Relaxed crystal structures

TlNdSe2 (R-3m), relaxed in HSE06:
{"group": "R-3m", "cell": {"a": 4.308, "c": 23.211}, "sites": [["Tl", "3a", 0, 0, 0], ["Nd", "3b", 0, 0, 0.5], ["Se", "6c", 0, 0, 0.2368]]}

TlInSe2 (I4/mcm), relaxed in HSE06:
{"group": "I4/mcm", "cell": {"a": 8.131, "c": 6.995}, "sites": [["In", "4a", 0, 0, 0.25], ["Tl", "4b", 0, 0.5, 0.25], ["Se", "8h", 0.1768, 0.6768, 0]]}
